Relaxed crystal structures

AlF (I4mm), relaxed in r2SCAN:
{"group": "I4mm", "cell": {"a": 3.531, "c": 15.328}, "sites": [["Al", "2a", 0, 0, 0], ["Al", "2a", 0, 0, 0.1778], ["Al", "2a", 0, 0, 0.4173], ["F", "2a", 0, 0, 0.3032], ["F", "4b", 0, 0.5, 0.1884]]}

AlF (P4/nmm), relaxed in r2SCAN:
{"group": "P4/nmm", "origin": 1, "cell": {"a": 3.31, "c": 4.358}, "sites": [["F", "2a", 0, 0, 0], ["Al", "2c", 0, 0.5, 0.3197]]}

AlF (P-3), relaxed in r2SCAN:
{"group": "P-3", "cell": {"a": 4.857, "c": 14.786}, "sites": [["Al", "1a", 0, 0, 0], ["F", "6g", 0.2692, 0.3344, 0.0696], ["Al", "2d", "1/3", "2/3", 0.139], ["F", "6g", 0.3543, -0.0243, 0.2133], ["Al", "6g", 0.334, 0.005, 0.3388], ["Al", "1b", 0, 0, 0.5], ["Al", "2d", "1/3", "2/3", 0.4973]]}

AlF (P3), no spin, relaxed in r2SCAN:
{"group": "P3", "cell": {"a": 4.861, "c": 19.579}, "sites": [["F", "3d", 0.4098, 0.0001, 0], ["Al", "1c", "2/3", "1/3", 0.0533], ["F", "3d", 0.9244, 0.6669, 0.1064], ["Al", "1a", 0, 0, 0.1597], ["F", "3d", 0.0727, 0.3332, 0.2128], ["Al", "1b", "1/3", "2/3", 0.2668], ["Al", "3d", 0.6688, 0.0029, 0.3816], ["Al", "1a", 0, 0, 0.4994], ["Al", "1b", "1/3", "2/3", 0.4958], ["Al", "1c", "2/3", "1/3", 0.5031], ["Al", "3d", 0.3317, -0.0024, 0.6174], ["Al", "1c", "2/3", "1/3", 0.7329], ["F", "3d", 0.7416, 0.6667, 0.7871], ["Al", "1a", 0, 0, 0.8405], ["F", "3d", 0.2571, 0.3334, 0.8936], ["Al", "1b", "1/3", "2/3", 0.9469]]}

AlF (P3), relaxed in r2SCAN:
{"group": "P3", "cell": {"a": 4.876, "c": 41.239}, "sites": [["F", "3d", 0.4123, 0, 0], ["F", "3d", 0.921, 0.6667, 0.0505], ["F", "3d", 0.079, 0.3334, 0.101], ["F", "3d", 0.5879, 0.0001, 0.1514], ["F", "3d", 0.745, 0.6668, 0.2019], ["F", "3d", 0.2572, 0.3332, 0.2524], ["F", "3d", 0.2544, 0.3334, 0.9495], ["F", "3d", 0.7456, 0.6667, 0.899], ["F", "3d", 0.5878, 0, 0.8486], ["F", "3d", 0.0782, 0.3332, 0.7981], ["F", "3d", 0.9242, 0.6667, 0.7476], ["Al", "1c", "2/3", "1/3", 0.0253], ["Al", "1a", 0, 0, 0.0757], ["Al", "1b", "1/3", "2/3", 0.1262], ["Al", "1c", "2/3", "1/3", 0.1767], ["Al", "1a", 0, 0, 0.2271], ["Al", "1b", "1/3", "2/3", 0.2779], ["Al", "1b", "1/3", "2/3", 0.9748], ["Al", "1a", 0, 0, 0.9243], ["Al", "1c", "2/3", "1/3", 0.8738], ["Al", "1b", "1/3", "2/3", 0.8233], ["Al", "1a", 0, 0, 0.7729], ["Al", "1c", "2/3", "1/3", 0.7222], ["Al", "3d", 0.3342, 0.0034, 0.3321], ["Al", "1a", 0, 0, 0.3889], ["Al", "1b", "1/3", "2/3", 0.3873], ["Al", "1c", "2/3", "1/3", 0.3888], ["Al", "3d", 0.6649, -0.0022, 0.4444], ["Al", "3d", 0.3331, 0.0007, 0.5003], ["Al", "1a", 0, 0, 0.5562], ["Al", "1b", "1/3", "2/3", 0.5564], ["Al", "1c", "2/3", "1/3", 0.5562], ["Al", "3d", 0.6671, 0.0021, 0.6124], ["Al", "3d", 0.3248, -0.0091, 0.6684]]}

AlF (P321), relaxed in r2SCAN:
{"group": "P321", "cell": {"a": 4.828, "c": 49.451}, "sites": [["F", "3e", 0.4047, 0, 0], ["F", "6g", 0.9287, 0.6667, 0.0422], ["F", "6g", 0.0713, 0.3333, 0.0845], ["F", "6g", 0.5953, 0, 0.1267], ["F", "6g", 0.7381, 0.6666, 0.169], ["F", "6g", 0.2609, 0.3332, 0.2112], ["F", "6g", 0.4091, 0.0018, 0.2536], ["Al", "2d", "2/3", "1/3", 0.0211], ["Al", "2c", 0, 0, 0.0634], ["Al", "2d", "1/3", "2/3", 0.1056], ["Al", "2d", "2/3", "1/3", 0.1478], ["Al", "2c", 0, 0, 0.1901], ["Al", "2d", "1/3", "2/3", 0.2323], ["Al", "2d", "2/3", "1/3", 0.2763], ["Al", "2c", 0, 0, 0.3113], ["Al", "2d", "1/3", "2/3", 0.3125], ["Al", "6g", 0.6682, 0.0025, 0.3584], ["Al", "6g", 0.3322, -0.0017, 0.4056], ["Al", "2c", 0, 0, 0.4524], ["Al", "2d", "1/3", "2/3", 0.4526], ["Al", "2d", "2/3", "1/3", 0.4528], ["Al", "3f", 0.6662, 0, 0.5]]}

AlF (P3), relaxed in r2SCAN:
{"group": "P3", "cell": {"a": 4.871, "c": 48.059}, "sites": [["F", "3d", 0.4107, -0.0013, 0], ["F", "3d", 0.9213, 0.6653, 0.0433], ["F", "3d", 0.0773, 0.332, 0.0867], ["F", "3d", 0.5883, -0.0013, 0.13], ["F", "3d", 0.7428, 0.6654, 0.1733], ["F", "3d", 0.2593, 0.3321, 0.2167], ["F", "3d", 0.3947, -0.0079, 0.2607], ["F", "1c", "2/3", "1/3", 0.3125], ["F", "3d", 0.2546, 0.332, 0.9567], ["F", "3d", 0.744, 0.6653, 0.9133], ["F", "3d", 0.5881, -0.0014, 0.87], ["F", "3d", 0.0765, 0.3319, 0.8267], ["F", "3d", 0.9245, 0.6653, 0.7834], ["Al", "1c", "2/3", "1/3", 0.0211], ["Al", "1a", 0, 0, 0.0644], ["Al", "1b", "1/3", "2/3", 0.1077], ["Al", "1c", "2/3", "1/3", 0.1511], ["Al", "1a", 0, 0, 0.1944], ["Al", "1b", "1/3", "2/3", 0.2376], ["Al", "1c", "2/3", "1/3", 0.2788], ["Al", "1b", "1/3", "2/3", 0.9777], ["Al", "1a", 0, 0, 0.9344], ["Al", "1c", "2/3", "1/3", 0.8911], ["Al", "1b", "1/3", "2/3", 0.8478], ["Al", "1a", 0, 0, 0.8045], ["Al", "1c", "2/3", "1/3", 0.7608], ["Al", "1c", "2/3", "1/3", 0.3772], ["Al", "1a", 0, 0, 0.3768], ["Al", "1b", "1/3", "2/3", 0.3768], ["Al", "3d", 0.3328, -0.0005, 0.4256], ["Al", "3d", 0.6667, 0, 0.4735], ["Al", "1a", 0, 0, 0.5221], ["Al", "1b", "1/3", "2/3", 0.5221], ["Al", "1c", "2/3", "1/3", 0.522], ["Al", "3d", 0.3321, -0.0011, 0.5701], ["Al", "3d", 0.6666, 0.0011, 0.6185], ["Al", "1a", 0, 0, 0.6661], ["Al", "1b", "1/3", "2/3", 0.6662], ["Al", "1c", "2/3", "1/3", 0.6676], ["Al", "3d", 0.3298, -0.0043, 0.7148]]}

BeAl36F37 (P3), no spin, relaxed in r2SCAN:
{"group": "P3", "cell": {"a": 4.859, "c": 46.706}, "sites": [["F", "3d", 0.4097, 0.0002, 0], ["F", "3d", 0.9239, 0.6669, 0.0446], ["F", "3d", 0.0764, 0.3335, 0.0893], ["F", "3d", 0.5905, 0.0002, 0.1339], ["F", "3d", 0.743, 0.6669, 0.1785], ["F", "3d", 0.2576, 0.3335, 0.2232], ["F", "3d", 0.4125, 0.001, 0.2678], ["F", "1c", "2/3", "1/3", 0.3119], ["F", "3d", 0.2572, 0.3335, 0.9554], ["F", "3d", 0.743, 0.6669, 0.9107], ["F", "3d", 0.5906, 0.0002, 0.8661], ["F", "3d", 0.0757, 0.3335, 0.8215], ["F", "3d", 0.9266, 0.667, 0.7769], ["Al", "1c", "2/3", "1/3", 0.0224], ["Al", "1a", 0, 0, 0.067], ["Al", "1b", "1/3", "2/3", 0.1117], ["Al", "1c", "2/3", "1/3", 0.1563], ["Al", "1a", 0, 0, 0.2009], ["Al", "1b", "1/3", "2/3", 0.2457], ["Be", "1c", "2/3", "1/3", 0.279], ["Al", "1b", "1/3", "2/3", 0.9778], ["Al", "1a", 0, 0, 0.9331], ["Al", "1c", "2/3", "1/3", 0.8885], ["Al", "1b", "1/3", "2/3", 0.8439], ["Al", "1a", 0, 0, 0.7993], ["Al", "1c", "2/3", "1/3", 0.7544], ["Al", "1c", "2/3", "1/3", 0.3513], ["Al", "1a", 0, 0, 0.359], ["Al", "1b", "1/3", "2/3", 0.359], ["Al", "3d", 0.3379, 0.0045, 0.4075], ["Al", "3d", 0.6667, -0.0018, 0.4571], ["Al", "1a", 0, 0, 0.507], ["Al", "1b", "1/3", "2/3", 0.507], ["Al", "1c", "2/3", "1/3", 0.5072], ["Al", "3d", 0.3315, -0.0018, 0.5569], ["Al", "3d", 0.6666, 0.0019, 0.6065], ["Al", "1a", 0, 0, 0.6559], ["Al", "1b", "1/3", "2/3", 0.656], ["Al", "1c", "2/3", "1/3", 0.6576], ["Al", "3d", 0.3301, -0.0038, 0.7065]]}

AlF (P4/mmm), relaxed in r2SCAN:
{"group": "P4/mmm", "cell": {"a": 3.568, "c": 81.221}, "sites": [["Al", "1a", 0, 0, 0], ["F", "2f", 0, 0.5, 0], ["F", "2g", 0, 0, 0.0222], ["Al", "2g", 0, 0, 0.0444], ["F", "4i", 0, 0.5, 0.0444], ["F", "2g", 0, 0, 0.0665], ["Al", "2g", 0, 0, 0.0887], ["F", "4i", 0, 0.5, 0.0887], ["F", "2g", 0, 0, 0.1109], ["Al", "2g", 0, 0, 0.1331], ["F", "4i", 0, 0.5, 0.1331], ["F", "2g", 0, 0, 0.1553], ["Al", "2g", 0, 0, 0.1774], ["F", "4i", 0, 0.5, 0.1774], ["F", "2g", 0, 0, 0.1996], ["Al", "2g", 0, 0, 0.2218], ["F", "4i", 0, 0.5, 0.2218], ["F", "2g", 0, 0, 0.244], ["Al", "2g", 0, 0, 0.2662], ["F", "4i", 0, 0.5, 0.266], ["Al", "2g", 0, 0, 0.3008], ["Al", "2h", 0.5, 0.5, 0.3167], ["Al", "2g", 0, 0, 0.3339], ["Al", "2h", 0.5, 0.5, 0.35], ["Al", "2g", 0, 0, 0.3668], ["Al", "2h", 0.5, 0.5, 0.3833], ["Al", "2g", 0, 0, 0.4], ["Al", "2h", 0.5, 0.5, 0.4166], ["Al", "2g", 0, 0, 0.4333], ["Al", "2h", 0.5, 0.5, 0.4501], ["Al", "2g", 0, 0, 0.4667], ["Al", "2h", 0.5, 0.5, 0.4833], ["Al", "1b", 0, 0, 0.5]]}

AlF (P1), relaxed in r2SCAN:
{"group": "P1", "cell": {"a": 4.889, "b": 4.892, "c": 48.393, "alpha": 91.26, "beta": 91.45, "gamma": 120.22}, "sites": [["F", "1a", 0.412, 0, 0], ["F", "1a", -0.0023, 0.4137, 0], ["F", "1a", 0.5845, 0.5863, 0], ["F", "1a", 0.9378, 0.6875, 0.043], ["F", "1a", 0.3514, 0.2733, 0.043], ["F", "1a", 0.7654, 0.1009, 0.0431], ["F", "1a", 0.1201, 0.3734, 0.0862], ["F", "1a", 0.7054, 0.787, 0.0861], ["F", "1a", 0.2924, 0.9597, 0.086], ["F", "1a", 0.6457, 0.0629, 0.1289], ["F", "1a", 0.0591, 0.6487, 0.129], ["F", "1a", 0.4738, 0.4769, 0.1294], ["F", "1a", 0.8316, 0.7467, 0.1726], ["F", "1a", 0.4152, 0.1588, 0.1722], ["F", "1a", 1.0023, 0.3327, 0.1716], ["F", "1a", 0.3601, 0.4464, 0.2141], ["F", "1a", 0.7705, 1.0295, 0.2149], ["F", "1a", 0.1837, 0.8597, 0.2165], ["F", "1a", 0.5557, 0.1059, 0.2609], ["F", "1a", 0.1342, 0.5077, 0.2582], ["F", "1a", 0.7084, 0.7038, 0.2578], ["F", "1a", 0.2306, 0.3136, 0.957], ["F", "1a", 0.6442, 0.8993, 0.9569], ["F", "1a", 0.058, 0.7268, 0.957], ["F", "1a", 0.7047, 0.6265, 0.9139], ["F", "1a", 0.2904, 0.0402, 0.914], ["F", "1a", 0.8773, 0.2127, 0.9139], ["F", "1a", 0.5235, -0.06, 0.8709], ["F", "1a", -0.063, 0.5257, 0.8709], ["F", "1a", 0.3508, 0.3532, 0.8709], ["F", "1a", -0.0027, 0.2529, 0.8278], ["F", "1a", 0.5833, 0.6665, 0.8279], ["F", "1a", 0.1703, 0.8394, 0.8279], ["F", "1a", 0.817, 0.5664, 0.7849], ["F", "1a", 0.2301, 0.1531, 0.7848], ["F", "1a", 0.6429, -0.0211, 0.7848], ["F", "1a", 0.2868, -0.1207, 0.7418], ["F", "1a", -0.124, 0.2901, 0.7418], ["F", "1a", 0.466, 0.4685, 0.7418], ["Al", "1a", 0.6748, 0.3436, 0.0216], ["Al", "1a", 0.0287, 0.0304, 0.0647], ["Al", "1a", 0.3827, 0.7178, 0.1077], ["Al", "1a", 0.7375, 0.4049, 0.1507], ["Al", "1a", 0.0936, 0.0951, 0.1938], ["Al", "1a", 0.4487, 0.7826, 0.2365], ["Al", "1a", 0.3212, 0.6567, 0.9786], ["Al", "1a", -0.0324, -0.0301, 0.9355], ["Al", "1a", 0.614, 0.2831, 0.8925], ["Al", "1a", 0.2604, 0.5963, 0.8495], ["Al", "1a", -0.0931, -0.0904, 0.8064], ["Al", "1a", 0.5533, 0.2227, 0.7634], ["Al", "1a", 0.1999, 0.5362, 0.7202], ["Al", "1a", 0.9182, 0.3219, 0.2889], ["Al", "1a", 0.6955, 0.7072, 0.2959], ["Al", "1a", 0.0129, 0.6745, 0.3396], ["Al", "1a", 0.67, 0.0166, 0.3402], ["Al", "1a", 0.3271, 0.3371, 0.3354], ["Al", "1a", 0.3662, 0.7108, 0.387], ["Al", "1a", 0.695, 0.3804, 0.387], ["Al", "1a", 0.0352, 0.0473, 0.3871], ["Al", "1a", 0.7239, 0.7353, 0.4345], ["Al", "1a", 0.0567, 0.4018, 0.4346], ["Al", "1a", 0.3904, 0.0678, 0.4345], ["Al", "1a", 0.0809, 0.7584, 0.4826], ["Al", "1a", 0.7488, 0.0924, 0.4826], ["Al", "1a", 0.4145, 0.4252, 0.4827], ["Al", "1a", 0.4392, 0.7814, 0.5304], ["Al", "1a", 0.7709, 0.4471, 0.5304], ["Al", "1a", 0.1052, 0.1129, 0.5304], ["Al", "1a", 0.7959, 0.8028, 0.5785], ["Al", "1a", 0.1292, 0.4696, 0.5785], ["Al", "1a", 0.4627, 0.1366, 0.5784], ["Al", "1a", 0.1535, 0.8244, 0.6265], ["Al", "1a", 0.8202, 0.1593, 0.6265], ["Al", "1a", 0.4853, 0.4915, 0.6265], ["Al", "1a", 0.5171, -0.1461, 0.6741], ["Al", "1a", -0.1642, 0.5145, 0.6742], ["Al", "1a", 0.1759, 0.1729, 0.6741]]}

AlF (P3), relaxed in r2SCAN:
{"group": "P3", "cell": {"a": 4.871, "c": 41.807}, "sites": [["F", "3d", 0.4116, 0, 0], ["F", "3d", 0.9217, 0.6667, 0.0498], ["F", "3d", 0.0783, 0.3333, 0.0996], ["F", "3d", 0.5887, 0, 0.1494], ["F", "3d", 0.7437, 0.6667, 0.1992], ["F", "3d", 0.258, 0.3313, 0.2491], ["F", "3d", 0.255, 0.3333, 0.9502], ["F", "3d", 0.7449, 0.6667, 0.9004], ["F", "3d", 0.5886, -0.0001, 0.8506], ["F", "3d", 0.0768, 0.3332, 0.8008], ["F", "3d", 0.9273, 0.6687, 0.7509], ["Al", "1c", "2/3", "1/3", 0.0249], ["Al", "1a", 0, 0, 0.0747], ["Al", "1b", "1/3", "2/3", 0.1245], ["Al", "1c", "2/3", "1/3", 0.1743], ["Al", "1a", 0, 0, 0.2241], ["Al", "1b", "1/3", "2/3", 0.2737], ["Al", "1b", "1/3", "2/3", 0.9751], ["Al", "1a", 0, 0, 0.9253], ["Al", "1c", "2/3", "1/3", 0.8755], ["Al", "1b", "1/3", "2/3", 0.8257], ["Al", "1a", 0, 0, 0.7759], ["Al", "1c", "2/3", "1/3", 0.7263], ["Al", "1a", 0, 0, 0.3349], ["Al", "1b", "1/3", "2/3", 0.3335], ["Al", "1c", "2/3", "1/3", 0.3338], ["Al", "3d", 0.3344, 0.0006, 0.3897], ["Al", "3d", 0.6666, -0.0006, 0.4449], ["Al", "1a", 0, 0, 0.5002], ["Al", "1b", "1/3", "2/3", 0.5004], ["Al", "1c", "2/3", "1/3", 0.4999], ["Al", "3d", 0.3334, 0.0006, 0.5555], ["Al", "3d", 0.6656, -0.0007, 0.6107], ["Al", "1a", 0, 0, 0.6655], ["Al", "1b", "1/3", "2/3", 0.6666], ["Al", "1c", "2/3", "1/3", 0.6666]]}

AlF (R-3), relaxed in r2SCAN:
{"group": "R-3", "cell": {"a": 4.868, "c": 91.108}, "sites": [["Al", "3a", 0, 0, 0], ["Al", "3b", 0, 0, 0.5], ["Al", "6c", 0, 0, 0.0686], ["Al", "6c", 0, 0, 0.1668], ["Al", "6c", 0, 0, 0.2876], ["Al", "6c", 0, 0, 0.3562], ["Al", "6c", 0, 0, 0.4249], ["Al", "18f", 0, 0.3325, 0.5255], ["Al", "18f", -0.0008, 0.6564, 0.551], ["F", "18f", 0, 0.4112, 0.6781], ["F", "18f", -0.0001, 0.4104, 0.3905], ["F", "18f", 0, 0.5889, 0.0343], ["F", "18f", 0.0001, 0.5919, 0.7467]]}
